Relaxed crystal structures

PtAl4Ge5 (Cmcm), relaxed in r2SCAN:
{"group": "Cmcm", "cell": {"a": 4.044, "b": 49.857, "c": 4.118}, "sites": [["Pt", "4c", 0, 0.2188, 0.25], ["Al", "4c", 0, 0.6886, 0.25], ["Al", "4c", 0, 0.7501, 0.25], ["Al", "4c", 0, 0.8097, 0.25], ["Al", "4c", 0, 0.8744, 0.25], ["Ge", "4c", 0, 0.0987, 0.25], ["Ge", "4c", 0, 0.3432, 0.25], ["Ge", "4c", 0, 0.4577, 0.25], ["Ge", "4c", 0, 0.5705, 0.25], ["Ge", "4c", 0, 0.986, 0.25]]}

PtAl4Ge5 (P-4m2), relaxed in r2SCAN:
{"group": "P-4m2", "cell": {"a": 4.102, "c": 12.148}, "sites": [["Pt", "1a", 0, 0, 0], ["Al", "2g", 0, 0.5, 0.1094], ["Al", "2g", 0, 0.5, 0.8687], ["Ge", "2f", 0.5, 0.5, 0.2591], ["Ge", "2g", 0, 0.5, 0.3846], ["Ge", "1d", 0, 0, 0.5]]}

PtAl4Ge5 (Cmcm), no spin, relaxed in r2SCAN:
{"group": "Cmcm", "cell": {"a": 4.096, "b": 50.058, "c": 4.087}, "sites": [["Pt", "4c", 0, 0.2188, 0.25], ["Al", "4c", 0, 0.6889, 0.25], ["Al", "4c", 0, 0.7491, 0.25], ["Al", "4c", 0, 0.8083, 0.25], ["Ge", "4c", 0, 0.8733, 0.25], ["Ge", "4c", 0, 0.0994, 0.25], ["Ge", "4c", 0, 0.343, 0.25], ["Ge", "4c", 0, 0.458, 0.25], ["Al", "4c", 0, 0.5711, 0.25], ["Ge", "4c", 0, 0.9856, 0.25]]}

PtAl4Ge5 (R-3m), relaxed in r2SCAN:
{"group": "R-3m", "cell": {"a": 4.091, "c": 85.778}, "sites": [["Pt", "6c", 0, 0, 0.4262], ["Al", "6c", 0, 0, 0.3962], ["Al", "6c", 0, 0, 0.749], ["Al", "6c", 0, 0, 0.1034], ["Al", "6c", 0, 0, 0.4562], ["Ge", "6c", 0, 0, 0.0143], ["Ge", "6c", 0, 0, 0.6903], ["Ge", "6c", 0, 0, 0.7187], ["Ge", "6c", 0, 0, 0.1336], ["Ge", "6c", 0, 0, 0.162]]}

PtAl4Ge5 (Cmmm), relaxed in r2SCAN:
{"group": "Cmmm", "cell": {"a": 4.154, "b": 49.114, "c": 4.088}, "sites": [["Pt", "4i", 0, 0.4695, 0], ["Al", "2a", 0, 0, 0], ["Al", "2c", 0.5, 0, 0.5], ["Al", "4i", 0, 0.059, 0], ["Al", "4i", 0, 0.1238, 0], ["Al", "4j", 0, 0.4393, 0.5], ["Ge", "4i", 0, 0.2358, 0], ["Ge", "4i", 0, 0.3494, 0], ["Ge", "4j", 0, 0.0921, 0.5], ["Ge", "4j", 0, 0.2075, 0.5], ["Ge", "4j", 0, 0.321, 0.5]]}

PtAl4Ge5 (Cmcm), relaxed in r2SCAN:
{"group": "Cmcm", "cell": {"a": 4.121, "b": 190.008, "c": 4.137}, "sites": [["Pt", "4c", 0, 0.1449, 0.25], ["Pt", "4c", 0, 0.1772, 0.25], ["Pt", "4c", 0, 0.2095, 0.25], ["Pt", "4c", 0, 0.2417, 0.25], ["Al", "4c", 0, 0.8796, 0.25], ["Al", "4c", 0, 0.6368, 0.25], ["Al", "4c", 0, 0.8629, 0.25], ["Al", "4c", 0, 0.6521, 0.25], ["Al", "4c", 0, 0.8479, 0.25], ["Al", "4c", 0, 0.6697, 0.25], ["Al", "4c", 0, 0.8303, 0.25], ["Al", "4c", 0, 0.6846, 0.25], ["Al", "4c", 0, 0.8154, 0.25], ["Al", "4c", 0, 0.7021, 0.25], ["Al", "4c", 0, 0.7979, 0.25], ["Al", "4c", 0, 0.717, 0.25], ["Al", "4c", 0, 0.7831, 0.25], ["Al", "4c", 0, 0.7346, 0.25], ["Al", "4c", 0, 0.7654, 0.25], ["Al", "4c", 0, 0.75, 0.25], ["Ge", "4c", 0, 0.9963, 0.25], ["Ge", "4c", 0, 0.489, 0.25], ["Ge", "4c", 0, 0.5183, 0.25], ["Ge", "4c", 0, 0.0256, 0.25], ["Ge", "4c", 0, 0.9671, 0.25], ["Ge", "4c", 0, 0.4598, 0.25], ["Ge", "4c", 0, 0.5475, 0.25], ["Ge", "4c", 0, 0.0549, 0.25], ["Ge", "4c", 0, 0.9378, 0.25], ["Ge", "4c", 0, 0.4305, 0.25], ["Ge", "4c", 0, 0.5768, 0.25], ["Ge", "4c", 0, 0.0841, 0.25], ["Ge", "4c", 0, 0.9085, 0.25], ["Ge", "4c", 0, 0.4012, 0.25], ["Ge", "4c", 0, 0.6061, 0.25], ["Ge", "4c", 0, 0.1135, 0.25], ["Ge", "4c", 0, 0.3715, 0.25], ["Ge", "4c", 0, 0.339, 0.25], ["Ge", "4c", 0, 0.3067, 0.25], ["Ge", "4c", 0, 0.2744, 0.25]]}

PtAl4Ge5 (P-3m1), relaxed in r2SCAN:
{"group": "P-3m1", "cell": {"a": 4.1, "c": 28.353}, "sites": [["Pt", "2d", "2/3", "1/3", 0.0626], ["Al", "2d", "1/3", "2/3", 0.0282], ["Al", "2c", 0, 0, 0.0888], ["Al", "2d", "2/3", "1/3", 0.1486], ["Al", "2d", "1/3", "2/3", 0.2261], ["Ge", "2c", 0, 0, 0.189], ["Ge", "2d", "1/3", "2/3", 0.3137], ["Ge", "2d", "2/3", "1/3", 0.3418], ["Ge", "2d", "2/3", "1/3", 0.4287], ["Ge", "2c", 0, 0, 0.4565]]}

PtAl4Ge (I41/amd), no spin, relaxed in r2SCAN:
{"group": "I4_1/amd", "origin": 2, "cell": {"a": 6.008, "c": 11.842}, "sites": [["Pt", "4a", 0, 0.75, 0.125], ["Ge", "4b", 0, 0.25, 0.375], ["Al", "16f", 0.2321, 0, 0]]}

PtAl4Ge5 (P-1), relaxed in r2SCAN:
{"group": "P-1", "cell": {"a": 5.828, "b": 5.819, "c": 48.106, "alpha": 88.28, "beta": 91.72, "gamma": 89.62}, "sites": [["Pt", "2i", 0.7578, 0.9921, 0.0314], ["Pt", "2i", 0.7735, 0.4764, 0.0943], ["Pt", "2i", 0.7896, 0.9604, 0.1586], ["Pt", "2i", 0.2895, 0.4605, 0.1582], ["Al", "2i", -0.0002, 0.2358, 0.0001], ["Al", "2i", 0.4997, 0.2358, -0.0001], ["Al", "2i", 1.001, 0.2316, 0.0636], ["Al", "2i", 1.0016, 0.7363, 0.0639], ["Al", "2i", 0.5303, 0.2318, 0.0639], ["Al", "2i", 0.5308, 0.7366, 0.0636], ["Al", "2i", 0.0225, 0.226, 0.1277], ["Al", "2i", 0.0219, 0.7095, 0.1279], ["Al", "2i", 0.542, 0.2266, 0.1279], ["Al", "2i", 0.5413, 0.7102, 0.1277], ["Al", "2i", 0.0473, 0.2031, 0.1882], ["Al", "2i", 0.0469, 0.702, 0.1897], ["Al", "2i", 0.5478, 0.2031, 0.1897], ["Al", "2i", 0.5467, 0.7028, 0.1882], ["Al", "2i", 0.0629, 0.1865, 0.2546], ["Al", "2i", 0.5644, 0.6863, 0.2546], ["Ge", "2i", 0.258, 0.492, 0.032], ["Ge", "2i", 0.2738, 0.9762, 0.0954], ["Ge", "2i", 0.3055, 0.9444, 0.2224], ["Ge", "2i", 0.8056, 0.4443, 0.2227], ["Ge", "2i", 0.8207, 0.9293, 0.2824], ["Ge", "2i", 0.3207, 0.4294, 0.2823], ["Ge", "2i", 0.078, 0.6719, 0.3113], ["Ge", "2i", 0.5779, 0.1724, 0.3113], ["Ge", "2i", 0.3352, 0.9148, 0.3406], ["Ge", "2i", 0.8352, 0.4148, 0.3406], ["Ge", "2i", 0.0925, 0.1575, 0.3695], ["Ge", "2i", 0.5925, 0.6576, 0.3695], ["Ge", "2i", 0.8497, 0.9003, 0.3985], ["Ge", "2i", 0.3497, 0.4003, 0.3985], ["Ge", "2i", 0.107, 0.6431, 0.4275], ["Ge", "2i", 0.607, 0.1431, 0.4275], ["Ge", "2i", 0.3641, 0.8859, 0.4565], ["Ge", "2i", 0.8641, 0.3859, 0.4565], ["Ge", "2i", 0.1214, 0.1286, 0.4855], ["Ge", "2i", 0.6214, 0.6286, 0.4855]]}

PtAl4Ge5 (C2/m), relaxed in r2SCAN:
{"group": "C2/m", "cell": {"a": 8.146, "b": 8.254, "c": 30.725, "beta": 93.81}, "sites": [["Pt", "2a", 0, 0, 0], ["Pt", "8j", 0.2749, 0.25, 0.0997], ["Al", "4i", 0.2559, 0, 0.051], ["Al", "4i", 0.7696, 0, 0.051], ["Al", "8j", 0.0128, 0.2425, 0.0511], ["Al", "4i", 0.2869, 0, 0.1463], ["Al", "4i", 0.7862, 0, 0.1463], ["Al", "8j", 0.0372, 0.2499, 0.1488], ["Al", "4i", 0.3122, 0, 0.2507], ["Al", "4i", 0.8134, 0, 0.2507], ["Ge", "2b", 0, 0.5, 0], ["Ge", "4i", 0.05, 0, 0.2003], ["Ge", "4i", 0.55, 0, 0.2], ["Ge", "8j", 0.3236, 0.25, 0.2943], ["Ge", "8j", 0.0851, 0.25, 0.34], ["Ge", "4i", 0.0965, 0, 0.3859], ["Ge", "4i", 0.5965, 0, 0.3859], ["Ge", "4i", 0.3579, 0, 0.4316], ["Ge", "4i", 0.858, 0, 0.4316], ["Ge", "8j", 0.3692, 0.25, 0.4771]]}

PtAl4Ge5 (Pmma), relaxed in r2SCAN:
{"group": "Pmma", "cell": {"a": 4.047, "b": 4.114, "c": 49.894}, "sites": [["Pt", "2e", 0.25, 0, 0.1347], ["Pt", "2f", 0.25, 0.5, 0.803], ["Al", "2e", 0.25, 0, 0.71], ["Al", "2e", 0.25, 0, 0.7745], ["Al", "2e", 0.25, 0, 0.8342], ["Al", "2e", 0.25, 0, 0.8953], ["Al", "2f", 0.25, 0.5, 0.0418], ["Al", "2f", 0.25, 0.5, 0.1063], ["Al", "2f", 0.25, 0.5, 0.1659], ["Al", "2f", 0.25, 0.5, 0.2271], ["Ge", "2e", 0.25, 0, 0.0139], ["Ge", "2e", 0.25, 0, 0.2589], ["Ge", "2e", 0.25, 0, 0.3734], ["Ge", "2e", 0.25, 0, 0.4858], ["Ge", "2e", 0.25, 0, 0.5984], ["Ge", "2f", 0.25, 0.5, 0.3452], ["Ge", "2f", 0.25, 0.5, 0.4579], ["Ge", "2f", 0.25, 0.5, 0.5704], ["Ge", "2f", 0.25, 0.5, 0.683], ["Ge", "2f", 0.25, 0.5, 0.9272]]}
